Relaxed structures: amorphous SiO2/HfO2 with an oxide layer of 75% Te and 25% B

Each slab has the added oxide between SiO2 below and HfO2 above. Learned potentials melted, quenched and relaxed it. DFT then relaxed only its middle, for up to 12 steps.

A slab (B2Hf24O111Si24Te6), relaxed in r2SCAN:
167
Lattice="10.5 0 0 0 10.5 0 0 0 30" pbc="T T F"
O 7.487 4.775 5.369
O 4.785 4.361 5.478
O 6.222 2.207 5.641
O 2.153 3.563 5.838
O 9.976 4.324 5.802
O 9.567 6.902 5.834
Si 6.265 3.812 5.927
O 0.274 1.742 6.128
Si 8.825 5.439 6.132
O 1.538 8.068 6.054
O 9.984 9.557 6.223
O 6.051 10.086 6.201
O 8.296 1.01 6.295
Si 0.625 3.317 6.372
Si 3.409 4.463 6.361
O 2.889 5.972 6.383
O 4.306 8.141 6.458
Si 6.728 1.001 6.625
Si 10.488 8.053 6.572
Si 9.77 0.587 6.715
Si 2.859 7.511 6.823
Si 5.507 8.925 7.204
O 6.395 3.799 7.548
O 8.242 5.737 7.618
O 6.797 7.999 7.642
O 0.604 3.731 7.926
O 3.838 4.085 7.895
O 0.049 7.833 8.224
O 9.853 0.628 8.322
O 6.477 1.127 8.253
Si 7.15 6.618 8.435
O 2.609 7.785 8.406
O 4.895 9.647 8.523
Si 5.287 4.387 8.557
O 5.663 5.964 8.623
Si 1.167 7.204 9.213
Si 5.451 0.439 9.319
Si 0.497 4.125 9.442
O 1.311 5.567 9.484
Si 0.232 1.132 9.665
O 4.042 1.14 9.791
O 8.046 7.069 9.768
O 1.533 0.163 9.938
O 0.917 2.634 10.009
O 5.229 3.684 9.992
O 9.477 4.332 9.963
O 0.302 7.654 10.558
O 6.25 0.034 10.657
Si 2.939 0.413 10.747
O 9.593 1.053 10.798
Si 9.204 7.352 10.929
O 7.127 4.812 11.243
O 3.586 9.499 11.34
Si 8.718 4.565 11.387
Si 5.801 3.935 11.475
O 8.631 8.611 11.789
O 9.267 6.008 11.875
Te 5.407 9.281 11.995
O 2.694 1.289 12.067
O 6.223 2.548 12.178
Si 9.448 1.672 12.282
O 8.896 3.212 12.269
O 4.688 4.683 12.392
O 5.3 0.314 13.144
O 8.667 0.481 13.056
O 0.334 1.841 13.054
O 2.318 3.59 13.151
Si 8.815 9.361 13.238
Si 1.895 2.017 13.259
Si 5.753 1.811 13.544
Si 3.791 4.081 13.617
O 5.28 8.466 13.933
O 10.196 8.812 13.906
O 4.545 2.727 14.128
O 7.592 8.972 14.233
O 10.145 5.758 14.553
O 2.193 1.433 14.733
O 6.83 1.796 14.765
O 3.727 5.146 14.826
B 6.355 8.749 14.758
Te 10.277 7.533 15.507
O 1.572 7.582 15.599
O 8.143 4.05 15.775
O 1.785 4.317 15.885
Te 10.332 4.359 15.864
B 2.909 5.069 15.966
Te 1.916 0.078 16.079
O 6.259 8.691 16.138
Te 6.744 2.986 16.318
Te 4.985 7.22 16.595
O 0.308 0.688 16.869
O 6.435 6.138 17.047
O 3.291 0.779 17.077
O 3.392 5.63 17.09
O 10.238 5.758 17.105
O 7.584 1.797 17.484
O 4.633 7.52 18.448
O 5.068 2.06 18.843
O 8.513 4.678 18.896
O 1.517 7.173 18.91
O 8.647 7.263 18.865
O 1.667 9.867 18.868
O 5.13 10.043 18.925
O 8.593 10.226 18.941
Hf 0.038 0.606 18.976
O 1.647 1.901 18.965
O 1.525 4.673 18.986
Hf 6.734 0.748 19.119
O 5.095 4.935 19.086
Hf 6.951 5.988 19.076
Hf 3.393 0.839 19.185
Hf 3.188 5.948 19.183
Hf 10.328 6.047 19.233
O 10.049 2.232 20.141
O 6.97 2.251 20.442
Hf 1.559 3.315 20.416
Hf 5.08 3.425 20.404
O 6.7 7.527 20.38
Hf 1.588 8.574 20.429
Hf 5.02 8.679 20.412
Hf 8.579 8.697 20.36
Hf 8.556 3.497 20.51
O 3.38 7.452 20.627
O 3.372 2.271 20.688
O 10.299 7.513 20.709
O 10.4 10.025 20.806
O 3.269 4.735 20.873
O 10.297 4.749 20.898
O 6.862 4.803 20.899
O 3.336 10.026 20.861
O 6.827 10.022 20.873
O 1.578 3.624 22.543
O 5.08 3.621 22.541
O 8.575 3.623 22.54
O 1.582 8.874 22.547
O 5.076 8.872 22.54
O 8.577 8.872 22.543
O 1.578 0.902 22.739
O 5.076 0.9 22.739
O 8.578 0.899 22.737
O 5.078 6.15 22.735
O 1.579 6.152 22.737
O 8.579 6.151 22.737
Hf 3.328 5.038 23.023
Hf 6.827 5.038 23.024
Hf 10.327 5.039 23.025
Hf 3.327 10.287 23.029
Hf 6.826 10.288 23.025
Hf 10.328 10.289 23.028
Hf 1.578 2.375 24.127
Hf 5.077 2.375 24.128
Hf 8.576 2.376 24.125
Hf 1.58 7.623 24.129
Hf 5.078 7.624 24.125
Hf 8.578 7.624 24.128
O 6.828 1.229 24.55
O 3.329 3.67 24.499
O 6.828 3.672 24.501
O 10.325 3.671 24.498
O 3.329 6.477 24.55
O 6.828 6.479 24.549
O 3.331 8.919 24.505
O 6.825 8.921 24.5
O 10.327 8.92 24.503
O 3.326 1.228 24.554
O 10.327 1.23 24.552
O 10.329 6.478 24.552

A slab (B2Hf24O111Si24Te6), relaxed in r2SCAN:
167
Lattice="10.5 0 0 0 10.5 0 0 0 30" pbc="T T F"
O 8.751 1.072 5.353
O 0.899 1.515 5.47
O 9.747 3.645 5.56
O 7.981 8.925 5.63
O 6.188 0.344 5.83
O 9.071 6.394 5.837
O 3.649 1.097 5.885
Si 9.928 2.061 5.941
Si 7.746 10.481 6.07
O 7.373 4.471 6.209
Si 8.949 4.845 6.342
Si 2.13 1.106 6.468
Si 8.864 7.868 6.512
O 10.311 8.581 6.591
Si 5.07 1.144 6.683
O 5.533 2.681 6.849
O 1.906 10.106 7.045
Si 6.373 3.944 7.36
O 9.815 1.931 7.569
O 2.064 2.247 7.601
O 8.029 0.079 7.676
O 5.334 5.141 7.701
Si 0.784 9.171 7.728
O 9.45 4.824 7.899
O 8.181 7.773 7.997
O 4.922 0.519 8.183
O 1.421 7.861 8.414
Si 9.256 0.728 8.508
O 7.304 3.575 8.653
O 10.433 10.126 8.74
O 3.167 4.187 8.85
Si 4.35 5.271 8.969
O 3.718 6.763 9.049
Si 2.384 2.801 9.065
Si 8.524 4.513 9.204
Si 2.283 7.261 9.618
Si 8.064 7.477 9.583
Si 4.607 0.854 9.727
O 7.927 5.894 9.746
O 8.742 1.246 9.928
O 3.236 1.69 9.854
O 1.085 3.015 9.962
O 5.244 4.938 10.258
O 5.749 1.79 10.396
O 1.654 5.988 10.418
O 6.766 8.005 10.429
O 9.365 8.082 10.382
O 9.299 3.965 10.494
O 4.461 10.033 10.643
O 2.321 8.421 10.734
Si 0.134 3.388 11.196
Si 8.828 1.218 11.547
Si 5.088 4.95 11.858
Si 9.335 8.667 11.912
Si 5.961 2.028 11.987
O 10.145 2.062 12
Si 2.006 5.543 11.958
Si 6.601 7.691 12.045
O 8.861 10.194 12.008
O 0.882 4.399 12.237
O 3.492 4.952 12.153
O 7.535 1.851 12.268
Si 1.923 8.414 12.306
Si 4.506 9.928 12.272
O 5.92 6.246 12.372
O 5.61 3.537 12.454
O 0.342 8.733 12.519
O 8.135 7.807 12.646
O 5.619 8.822 12.654
O 5.005 0.924 12.764
O 2.014 6.886 12.877
O 3.044 9.462 12.893
O 6.478 5.301 15.302
O 6.372 1.245 15.529
O 4.101 5.852 15.547
Te 4.873 2.454 15.627
B 5.411 5.943 15.851
O 3.476 1.277 15.995
O 9.903 4.052 16.056
O 5.706 9.011 16.069
Te 10.247 2.182 16.175
Te 6.722 10.287 16.855
O 2.03 5.023 17.05
O 5.781 6.471 17.127
O 1.273 2.209 17.215
Te 7.28 5.186 17.224
O 8.736 6.415 17.195
Te 3.047 6.567 17.157
O 0.887 7.309 17.205
O 5.319 3.153 17.286
O 1.379 9.641 17.317
Te 3.397 10.036 17.276
O 8.863 1.905 17.375
Hf 0.085 5.317 17.501
B 0.639 8.585 17.744
O 5.223 0.427 17.903
O 10.145 8.782 18.68
O 3.839 8.714 18.796
O 2.982 0.578 18.859
O 10.478 3.735 18.886
O 3.769 5.994 18.892
O 6.988 8.608 19.073
O 7.197 0.902 19.209
O 3.511 3.153 19.25
O 7.094 3.394 19.183
O 7.067 6.028 19.168
Hf 1.675 2.219 19.295
Hf 5.38 2.276 19.325
O 10.339 6.211 19.284
O -0.001 1.021 19.377
Hf 8.799 2.167 19.509
Hf 5.326 7.452 19.508
Hf 8.734 7.462 19.491
Hf 3.43 4.723 20.681
O 1.724 8.915 20.706
Hf 3.386 9.946 20.671
Hf 0.086 10.007 20.691
Hf 6.999 10.057 20.689
O 1.661 3.579 20.826
Hf 7.061 4.705 20.778
Hf 0.095 4.883 20.762
O 5.205 0.919 20.949
O 5.289 3.666 20.894
O 8.859 3.663 20.947
O 5.224 8.864 20.934
O 8.811 8.914 20.87
O 1.872 0.943 21.115
O 5.244 6.182 21.094
O 8.701 0.927 21.194
O 1.84 6.018 21.185
O 8.673 6.232 21.173
O 0.016 5.025 22.811
O 3.508 5.017 22.808
O 7.009 5.019 22.806
O 0.009 10.274 22.805
O 3.51 10.269 22.803
O 7.014 10.268 22.804
O 0.011 2.302 22.997
O 3.511 2.295 23
O 7.013 2.295 23
O 3.511 7.544 23.002
O 7.013 7.545 23
O 0.013 7.55 22.999
Hf 1.759 1.184 23.286
Hf 5.261 1.182 23.287
Hf 8.763 1.182 23.289
Hf 1.761 6.432 23.294
Hf 5.261 6.431 23.291
Hf 8.763 6.433 23.29
Hf 0.012 3.768 24.392
Hf 3.51 3.766 24.391
Hf 7.012 3.766 24.389
Hf 0.012 9.02 24.39
Hf 3.512 9.018 24.388
Hf 7.013 9.018 24.389
O 1.759 2.618 24.815
O 5.262 2.618 24.814
O 8.763 2.619 24.817
O 1.762 5.061 24.77
O 5.26 5.059 24.764
O 8.759 5.06 24.761
O 1.762 7.872 24.818
O 5.262 7.869 24.814
O 8.763 7.869 24.817
O 1.76 10.312 24.758
O 5.261 10.31 24.76
O 8.76 10.311 24.764

A slab (B2Hf24O111Si24Te6), relaxed in r2SCAN:
167
Lattice="10.5 0 0 0 10.5 0 0 0 30" pbc="T T F"
O 8.5 3.417 5.034
O 6.526 1.433 5.553
Si 7.221 2.867 5.954
O 3.839 0.305 6.122
O 5.876 3.805 6.167
Si 9.366 3.855 6.424
Si 5.399 0.698 6.519
O 0.466 3.497 6.644
O 9.153 5.465 6.576
O 6.089 9.77 6.787
O 1.533 9.385 6.973
Si 2.679 0.043 7.27
O 8.234 2.994 7.306
O 3.312 3.668 7.267
O 7.688 7.738 7.364
O 1.906 1.447 7.502
Si 4.943 3.433 7.477
Si 1.785 3.06 7.569
O 5.182 1.82 7.709
Si 8.811 6.591 7.697
O 10.291 7.312 7.889
Si 6.584 8.789 7.954
Si 1.046 8.331 8.152
O 2.461 7.602 8.595
O 5.242 8.067 8.576
O 3.459 9.999 8.616
O 5.672 4.279 8.657
O 8.081 5.749 8.894
O 7.314 9.8 9.003
O 1.367 3.552 9.065
Si 3.756 8.474 9.148
O 0.505 9.265 9.366
O 9.297 2.502 10.071
Si 0.12 3.517 10.141
O 10.059 5.01 10.118
Si 6.061 3.881 10.215
O 6.623 2.378 10.397
Si 8.572 5.517 10.439
Si 7.665 9.564 10.592
O 3.769 8.52 10.75
Si 0.177 9.769 10.829
O 7.363 4.574 10.881
O 9.183 9.159 10.884
O 0.671 0.808 11.093
Si 8.083 2.003 11.101
O 4.77 4.055 11.182
O 7.615 0.471 11.295
O 6.671 8.48 11.265
O 0.797 3.362 11.573
Te 4.206 0.856 11.736
O 8.766 6.482 11.709
O 3.281 6.194 11.854
O 0.899 9.027 12.067
Si 1.241 1.951 12.174
O 2.864 2.105 12.159
O 5.815 6.1 12.232
Si 4.456 5.186 12.338
Te 3.165 8.064 12.541
O 8.659 2.268 12.607
Si 6.256 7.599 12.583
O 3.2 10.113 12.655
O 5.439 1.214 13.077
Si 8.836 6.711 13.335
O 4.938 8.272 13.261
O 0.585 1.827 13.624
O 9.98 7.75 13.643
Si 0.162 9.161 13.553
O 9.573 10.347 13.567
O 7.44 7.507 13.659
Si 9.477 1.486 13.832
O 4.174 4.625 13.817
O 9.139 5.503 14.343
B 5.297 0.9 14.466
O 1.549 5.21 14.642
O 1.374 9.126 14.609
O 4.068 1.002 15.03
O 6.449 0.632 15.08
O 8.936 1.869 15.255
Te 3.217 5.021 15.647
O 6.991 3.839 15.813
O 3.103 3.2 15.959
Te 0.097 5.416 15.958
Te 6.84 5.629 16.239
O 0.293 7.29 16.159
Si 1.308 8.606 16.174
Hf 7.219 1.922 16.395
Si 3.812 1.78 16.469
O 2.83 8.145 16.614
O 0.769 9.819 17.005
O 5.264 1.991 17.133
O 1.745 5.218 17.192
O 8.398 5.695 17.297
O 2.762 1.025 17.394
O 5.338 5.417 17.353
B 3.51 8.532 17.762
O 4.838 8.71 17.9
O 7.947 1.198 18.037
Hf 1.5 0.13 18.735
O 2.762 8.968 18.889
O 10.282 4.127 19.145
O 10.441 6.591 19.127
O 3.448 4.025 19.201
O 6.941 4.141 19.199
O 3.35 6.515 19.152
O 6.857 6.698 19.194
O 10.27 9.355 19.244
Te 5.089 10.409 19.227
O 0.058 1.37 19.438
Hf 1.64 5.307 19.366
Hf 5.131 5.473 19.435
Hf 8.637 5.531 19.394
O 6.874 9.688 19.411
Hf 8.788 0.177 19.53
O 2.74 1.113 20.065
O 5.389 1.629 20.413
Hf 3.508 2.749 20.69
Hf 6.89 2.931 20.733
Hf 10.236 2.899 20.678
Hf 3.203 7.893 20.713
Hf 6.886 7.989 20.708
Hf 10.423 7.982 20.695
O 8.478 1.674 20.846
O 8.622 6.89 20.93
O 4.856 9.439 20.911
O 1.603 6.645 20.981
O 5.094 6.912 20.965
O 1.608 3.838 21.057
O 5.171 4.145 21.179
O 8.64 4.207 21.169
O 1.606 9.242 21.198
O 8.607 9.379 21.205
O 3.353 2.962 22.832
O 6.849 2.966 22.835
O 10.355 2.97 22.83
O 3.354 8.214 22.823
O 6.854 8.217 22.827
O 10.354 8.219 22.831
O 3.355 0.24 23.026
O 6.856 0.245 23.02
O 10.355 0.246 23.017
O 3.354 5.488 23.019
O 6.855 5.492 23.022
O 10.353 5.496 23.029
Hf 1.601 4.377 23.314
Hf 5.104 4.373 23.313
Hf 8.605 4.38 23.316
Hf 1.604 9.628 23.309
Hf 5.106 9.627 23.309
Hf 8.605 9.629 23.31
Hf 3.355 1.711 24.416
Hf 6.855 1.711 24.416
Hf 10.356 1.713 24.412
Hf 3.355 6.961 24.407
Hf 6.855 6.964 24.41
Hf 10.355 6.966 24.416
O 1.603 0.562 24.838
O 5.107 0.564 24.837
O 8.606 0.563 24.838
O 1.601 3.005 24.788
O 5.1 3.006 24.792
O 8.607 3.005 24.786
O 1.607 5.815 24.84
O 5.104 5.815 24.833
O 8.602 5.816 24.844
O 1.607 8.256 24.782
O 5.104 8.256 24.781
O 8.604 8.258 24.784

A slab (B2Hf24O111Si24Te6), relaxed in r2SCAN:
167
Lattice="10.5 0 0 0 10.5 0 0 0 30" pbc="T T F"
O 1.021 2.878 5.432
O 8.848 3.365 5.412
O 9.662 0.844 5.562
O 3.728 3.622 5.597
O 1.872 5.429 5.618
O 8.555 5.945 5.641
O 8.934 8.699 5.559
O 5.6 1.878 5.9
O 6.349 4.383 5.893
Si 10.038 2.383 5.951
Si 2.183 3.877 6.027
Si 7.954 4.515 6.158
O 3.03 7.819 6.246
Si 5.149 3.364 6.345
Si 8.817 10.15 6.294
Si 9.135 7.288 6.36
O 4.617 9.996 6.414
O 7.244 10.468 6.41
O 0.26 7.228 6.538
Si 1.817 6.752 6.574
Si 5.798 0.552 6.79
Si 4.233 8.568 7.08
O 5.679 7.827 7.276
O 10.024 2.492 7.579
O 2.139 3.711 7.648
O 8.223 7.359 7.719
O 8.171 4.303 7.773
O 9.385 9.998 7.795
O 4.959 3.397 7.973
O 2.187 6.271 8.085
O 5.723 0.973 8.372
Si 6.803 7.678 8.445
Si 9.48 3.697 8.521
O 0.044 4.913 8.624
O 3.749 8.803 8.595
O 1.15 9.013 8.592
Si 1.66 4.864 8.68
Si 10.202 9.527 9.076
Si 5.299 2.335 9.17
O 6.257 6.511 9.446
Si 2.455 8.817 9.519
O 7.07 8.943 9.489
O 9.295 3.143 10.009
O 9.508 8.336 9.971
O 10.339 0.289 10.079
O 6.511 2.914 10.092
O 4.081 2.08 10.231
O 2.168 4.593 10.163
O 2.34 7.503 10.448
O 2.586 10.053 10.537
Si 8.107 8.677 10.753
Si 6.089 6.562 11.067
Si 9.506 3.201 11.611
Si 6.521 3.519 11.612
O 6.088 5.066 11.617
O 4.691 7.178 11.594
O 7.371 7.477 11.591
Si 10.009 0.239 11.668
Si 1.859 4.493 11.756
O 8.601 9.863 11.781
Si 3.908 2.183 11.867
Si 3.09 7.246 11.864
O 0.248 4.212 11.973
Si 2.413 10.055 12.147
O 9.819 1.736 12.195
O 8.035 3.55 12.214
O 2.756 3.253 12.252
O 5.383 2.655 12.419
O 2.39 5.888 12.428
O 0.811 10.173 12.468
O 3.412 0.78 12.558
O 2.865 8.602 12.759
Te 9.287 6.585 14.072
O 7.583 5.746 14.584
O 0.141 5.8 15.038
O 8.708 7.989 15.133
O 2.344 1.341 15.388
O 0.757 3.161 15.4
O 3.009 4.945 15.608
Te 3.881 0.415 15.943
O 5.26 5.681 15.898
Te 6.849 6.95 15.969
B 1.364 2.053 16.204
Te 9.024 1.26 16.299
B 3.944 5.705 16.362
Te 1.319 4.604 16.512
O 4.832 1.926 16.577
O 0.36 1.111 16.687
O 8.62 2.778 17.313
O 2.014 2.873 17.303
O 7.881 6.184 17.254
O 8.386 10.297 17.272
O 3.261 9.96 17.362
O 3.534 6.305 17.474
Te 5.98 3.261 17.588
O 6.609 1.873 18.72
O 4.598 3.876 18.765
O 7.006 4.515 19.037
O 9.569 8.032 19.12
O 7.075 8.091 19.072
O 1.784 8.168 19.118
O 1.677 1.02 19.168
O 9.598 4.638 19.215
O 2.037 4.688 19.228
O 4.167 1.12 19.297
O 4.314 8.202 19.32
Hf 8.397 9.698 19.272
O 9.31 1.11 19.377
Hf 2.82 2.721 19.38
Hf 8.251 6.366 19.386
Hf 2.966 6.573 19.419
Hf 8.402 2.938 19.526
Hf 2.982 9.883 19.506
O 6.799 10.095 20.504
Hf 5.739 8.206 20.643
Hf 0.363 1.063 20.713
Hf 5.583 1.224 20.692
Hf 5.655 4.554 20.718
Hf 0.495 4.671 20.711
Hf 0.405 8.113 20.689
O 6.791 6.32 20.822
O 1.505 2.841 20.899
O 6.863 2.87 20.998
O 4.266 6.17 20.985
O 1.547 6.429 20.965
O 1.546 9.844 21.008
O 4.232 2.953 21.13
O 9.504 6.377 21.116
O 9.498 9.769 21.088
O 9.566 2.917 21.176
O 4.331 9.906 21.182
O 0.168 1.118 22.796
O 5.421 1.121 22.816
O 0.169 4.613 22.8
O 5.419 4.619 22.815
O 0.169 8.118 22.798
O 5.421 8.114 22.814
O 2.893 1.117 23.003
O 8.14 1.114 22.999
O 2.894 4.613 23.005
O 8.139 4.615 22.993
O 2.895 8.118 23.004
O 8.14 8.114 22.99
Hf 4.011 2.864 23.301
Hf 9.257 2.865 23.278
Hf 4.012 6.366 23.298
Hf 9.259 6.364 23.278
Hf 4.009 9.867 23.297
Hf 9.257 9.864 23.277
Hf 1.416 1.114 24.386
Hf 6.676 1.113 24.397
Hf 1.42 4.612 24.388
Hf 6.676 4.614 24.394
Hf 1.42 8.115 24.385
Hf 6.678 8.112 24.393
O 0.126 2.864 24.753
O 2.568 2.862 24.822
O 5.382 2.869 24.774
O 7.824 2.865 24.811
O 0.127 6.365 24.752
O 2.567 6.365 24.814
O 5.38 6.366 24.774
O 7.825 6.364 24.809
O 0.124 9.87 24.751
O 2.565 9.865 24.818
O 5.38 9.867 24.769
O 7.824 9.859 24.811

A slab (B2Hf24O111Si24Te6), relaxed in r2SCAN:
167
Lattice="10.5 0 0 0 10.5 0 0 0 30" pbc="T T F"
O 0.013 8.662 5.344
O 0.058 4.29 5.352
O 8.322 10.027 5.423
O 9.067 2.102 5.46
O 1.52 6.485 5.595
O 8.272 7.332 5.617
O 6.614 1.457 5.741
O 2.605 4.09 5.717
O 2.578 8.879 5.684
O 8.034 4.657 5.814
Si 9.26 3.594 6.021
Si 9.034 8.709 5.993
Si 8.101 0.973 6.096
Si 1.323 4.971 6.091
Si 1.286 8.006 6.072
O 4.821 10.1 6.107
O 4.25 2.17 6.201
O 4.728 7.453 6.238
O 4.949 4.838 6.539
Si 3.943 8.838 6.534
Si 5.319 1.043 6.597
Si 3.852 3.66 6.629
Si 8.076 6.075 6.621
Si 5.199 6.271 7.244
O 6.773 6.34 7.505
O 9.481 3.463 7.638
O 9.126 8.83 7.618
O 8.233 0.871 7.719
O 1.112 4.947 7.72
O 9.29 6.03 7.702
O 1.049 8.034 7.685
O 3.565 8.89 8.113
O 5.707 0.946 8.187
O 3.523 3.583 8.189
Si 10.117 4.784 8.342
Si 10.39 8.672 8.62
O 4.507 6.543 8.691
Si 7.152 0.854 8.938
O 1.491 1.993 8.966
O 0.47 10.09 9.141
Si 3.703 7.758 9.349
Si 2.762 2.948 9.452
Si 0.625 0.995 9.882
O 7.28 2.175 9.925
O 10.068 4.664 9.886
O 7.295 10.062 9.854
O 9.985 7.88 9.992
O 9.715 1.676 10.1
O 2.452 6.981 10.144
O 3.604 1.921 10.422
O 2.457 4.24 10.396
O 4.675 8.388 10.474
Si 8.504 2.17 11.012
Si 2.244 5.664 11.137
O 1.339 0.943 11.341
Si 9.777 4.898 11.451
Si 9.359 7.719 11.501
Si 7.409 10.055 11.473
Si 2.928 1.095 11.66
O 8.846 6.189 11.685
O 8.9 3.543 11.777
O 8.098 8.663 11.753
O 0.781 5.446 11.873
Si 4.67 9.1 11.92
O 3.42 10.097 11.875
O 8.156 0.909 12.007
O 5.966 10.029 12.173
O 3.279 5.827 12.402
O 10.318 8.152 12.702
O 3.201 1.843 13.068
O 4.59 8.024 13.121
O 2.042 7.946 13.234
Si 3.358 7.04 13.521
B 0.748 7.913 13.656
Te 2.351 3.336 13.947
O 10.385 3.775 13.98
O 7.921 8.419 14.756
O 3.846 3.746 14.988
O 0.453 7.73 14.983
O 3.362 6.614 15.061
Te 7.926 10.369 15.077
O 1.654 2.213 15.326
O 9.113 5.632 15.558
O 3.704 0.409 15.768
Te 10.176 4.099 15.764
O 1.452 4.942 15.905
Te 1.742 0.275 16.023
O 8.331 1.525 16.166
Hf 8.97 7.536 16.204
O 6.382 10.412 16.299
Hf 1.859 7.046 16.47
O 9.126 9.721 16.488
Te 4.636 9.46 16.645
O 2.49 8.941 16.788
Te 6.553 3.49 16.922
Hf 3.467 4.314 16.909
O 5.438 5.112 17.338
O 7.377 7.472 17.347
O 4.806 2.713 17.412
O 0.211 7.057 17.584
O 1.37 0.876 17.698
O 7.817 4.6 17.928
Hf 8.387 0.554 18.016
O 2.801 5.992 17.959
O 2.464 3.183 18.1
O 4.481 10.267 18.321
O 7.055 2.303 18.46
O 9.597 1.894 18.839
Hf 6.763 6.337 18.785
O 4.833 7.37 19.028
O 9.736 9.76 18.955
O 7.202 9.914 19.214
Hf 1.083 2.368 19.293
O 10.267 4.289 19.256
O 8.884 6.721 19.34
Hf 4.442 2.307 19.448
Hf 8.469 3.442 19.595
Hf 0.38 6.237 19.566
Hf 3.674 5.996 19.938
B 0.233 9.74 19.919
O 4.673 4.195 19.965
Hf 5.3 9.44 20.051
Hf 8.536 8.505 20.211
O 0.859 0.358 20.309
O 1.966 4.745 20.268
O 5.592 1.05 20.449
O 2.746 1.908 20.36
O 7.247 4.891 20.416
O 6.634 7.853 20.403
O 0.189 8.443 20.5
O 2.24 7.184 20.585
O 8.257 2.329 21.363
O 0.414 2.693 21.539
O 3.502 10.024 21.569
O 0.101 5.961 21.696
O 8.385 7.043 21.812
O 4.968 6.257 21.928
O 8.557 9.873 21.868
O 5.872 9.631 22.009
Hf 1.761 1.08 22.209
Hf 1.475 4.426 22.174
Hf 6.46 4.738 22.195
Hf 6.901 0.977 22.277
O 5.765 2.816 22.35
Hf 1.367 7.687 22.431
O 0.909 9.656 22.546
O 2.788 2.976 22.701
Hf 7.039 8.16 22.957
Hf 9.459 2.662 23.12
O 8.093 4.157 23.241
O 2.403 5.882 23.18
Hf 9.248 5.97 23.337
Hf 4.247 9.796 23.412
O 6.97 6.233 23.643
O 2.951 8.21 23.638
Hf 9.632 9.94 23.578
O 0.28 1.212 23.73
Hf 4.258 6.47 23.743
O 8.281 1.118 23.785
Hf 4.374 2.567 23.783
O 0.055 4.35 23.762
O 10.331 7.63 23.823
O 3.052 0.859 23.942
O 5.565 0.877 23.903
O 5.336 8.183 24.176
O 4.705 4.517 24.257
O 8.098 8.918 24.35
